Relaxed surfaces of BaNaCuSe2 (Fddd)

Miller indices refer to the conventional cell with roughly a = 8.6 Å, b = 8.6 Å, c = 26.9 Å. A slab's termination, or an adsorbate's site, needn't be the most stable one. Unless it was free, the lattice is the bulk crystal's, which may come from another functional.

A (013) slab (16 Ba, 16 Cu, 16 Na and 32 Se atoms), relaxed in r2SCAN with the first 40 atoms held:
80
Lattice="8.4106 0 0 0 18.7066 0 0 0 26.6734" pbc="T T F"
Cu 3.154 1.542 11.005
Na 7.359 1.545 11.008
Na 1.051 10.898 11.008
Cu 5.257 10.895 11.005
Se 5.121 8.363 11.368
Se 3.29 17.716 11.368
Se 1.187 8.191 11.556
Se 7.224 17.544 11.556
Ba 3.11 5.511 11.784
Ba 7.403 5.511 11.784
Ba 1.008 14.864 11.784
Ba 5.3 14.864 11.784
Se 1.187 2.831 12.012
Se 7.224 12.184 12.012
Se 5.121 2.659 12.2
Se 3.29 12.013 12.2
Na 1.051 0.124 12.56
Cu 5.257 0.127 12.563
Cu 3.154 9.48 12.563
Na 7.359 9.478 12.56
Cu 1.051 8.055 14.111
Na 5.257 8.058 14.113
Na 3.154 17.412 14.113
Cu 7.359 17.409 14.111
Se 0.916 5.523 14.474
Se 7.495 14.877 14.474
Se 5.392 5.351 14.662
Se 3.018 14.705 14.662
Ba 3.198 2.671 14.889
Ba 7.315 2.671 14.889
Ba 1.095 12.025 14.889
Ba 5.213 12.025 14.889
Se 3.018 9.345 15.117
Se 5.392 18.698 15.117
Se 7.495 9.173 15.305
Se 0.916 18.526 15.305
Na 3.154 6.638 15.665
Cu 7.359 6.641 15.668
Cu 1.051 15.994 15.668
Na 5.257 15.991 15.665
Na 2.826 4.273 7.639
Na 5.584 13.626 7.639
Se 7.693 1.571 8.235
Se 0.717 10.924 8.235
Se 3.277 1.501 8.396
Cu 8.282 3.772 8.401
Se 5.134 10.855 8.396
Cu 0.129 13.126 8.401
Ba 7.057 8.271 8.746
Ba 1.353 17.624 8.746
Se 0.755 5.786 8.88
Se 4.895 5.821 8.852
Ba 2.999 8.451 8.92
Se 7.655 15.14 8.88
Se 3.516 15.174 8.852
Ba 5.412 17.804 8.92
Na 5.401 3.119 9.14
Na 3.01 12.472 9.14
Cu 1.319 2.212 9.604
Cu 7.091 11.565 9.604
Cu 5.525 5.971 17.07
Cu 2.886 15.324 17.07
Na 1.195 5.064 17.533
Na 7.215 14.417 17.533
Se 0.69 2.362 17.821
Se 4.961 2.396 17.793
Ba 1.206 9.085 17.753
Se 3.45 11.749 17.793
Se 7.721 11.715 17.821
Ba 7.204 18.439 17.753
Ba 5.558 9.265 17.928
Ba 2.852 18.619 17.928
Cu 4.076 4.41 18.272
Se 7.482 6.681 18.278
Cu 4.334 13.764 18.272
Se 0.929 16.035 18.278
Se 3.488 6.611 18.438
Se 4.922 15.965 18.438
Na 7.032 3.91 19.035
Na 1.379 13.263 19.035

A (103) slab (16 Ba, 16 Cu, 16 Na and 32 Se atoms), relaxed in r2SCAN with the first 40 atoms held:
80
Lattice="8.4159 0 0 0 18.7013 0 0 0 26.6655" pbc="T T F"
Na 3.156 8.063 11.004
Cu 7.364 8.066 11.007
Na 1.052 17.413 11.004
Cu 5.26 17.416 11.007
Se 7.491 5.535 11.359
Se 5.133 14.885 11.359
Se 3.029 5.352 11.559
Se 1.179 14.703 11.559
Ba 1.052 2.708 11.748
Ba 3.156 12.059 11.748
Ba 5.26 2.649 11.813
Ba 7.364 12 11.813
Se 7.237 0.005 12.002
Se 5.387 9.356 12.002
Se 0.925 9.173 12.202
Se 3.283 18.523 12.202
Cu 1.052 6.642 12.554
Na 5.26 6.645 12.557
Cu 3.156 15.993 12.554
Na 7.364 15.995 12.557
Cu 3.156 5.229 14.111
Na 7.364 5.226 14.109
Cu 1.052 14.579 14.111
Na 5.26 14.576 14.109
Se 3.283 2.698 14.463
Se 0.925 12.049 14.463
Se 7.237 2.515 14.663
Se 5.387 11.866 14.663
Ba 3.156 9.163 14.917
Ba 7.364 9.222 14.853
Ba 1.052 18.513 14.917
Ba 5.26 18.572 14.853
Se 1.179 6.519 15.106
Se 3.029 15.869 15.106
Se 5.133 6.336 15.307
Se 7.491 15.686 15.307
Na 1.052 3.808 15.661
Cu 5.26 3.805 15.659
Na 3.156 13.159 15.661
Cu 7.364 13.156 15.659
Na 5.546 1.437 7.661
Na 7.078 10.788 7.661
Se 3.479 8.083 8.227
Se 0.728 17.433 8.227
Cu 0.134 0.932 8.37
Se 7.485 8.01 8.409
Cu 4.074 10.283 8.37
Se 5.139 17.361 8.409
Se 7.669 2.951 8.822
Ba 5.472 5.484 8.821
Se 4.955 12.302 8.822
Ba 7.152 14.834 8.821
Se 3.455 2.981 8.909
Ba 1.257 5.568 8.874
Se 0.753 12.331 8.909
Ba 2.951 14.919 8.874
Na 3.011 0.264 9.163
Na 1.197 9.614 9.163
Cu 5.532 8.755 9.597
Cu 7.091 18.106 9.597
Cu 7.091 3.116 17.068
Cu 5.532 12.466 17.068
Na 3.011 2.256 17.503
Na 1.197 11.607 17.503
Ba 2.951 6.302 17.792
Ba 7.152 6.387 17.845
Se 0.753 8.89 17.757
Se 4.955 8.92 17.843
Ba 1.257 15.653 17.792
Ba 5.472 15.737 17.845
Se 3.455 18.24 17.757
Se 7.669 18.27 17.843
Cu 0.134 1.588 18.295
Se 5.139 3.86 18.257
Cu 4.074 10.939 18.295
Se 7.485 13.211 18.257
Se 0.728 3.788 18.438
Se 3.479 13.139 18.438
Na 5.546 1.082 19.005
Na 7.078 10.433 19.005
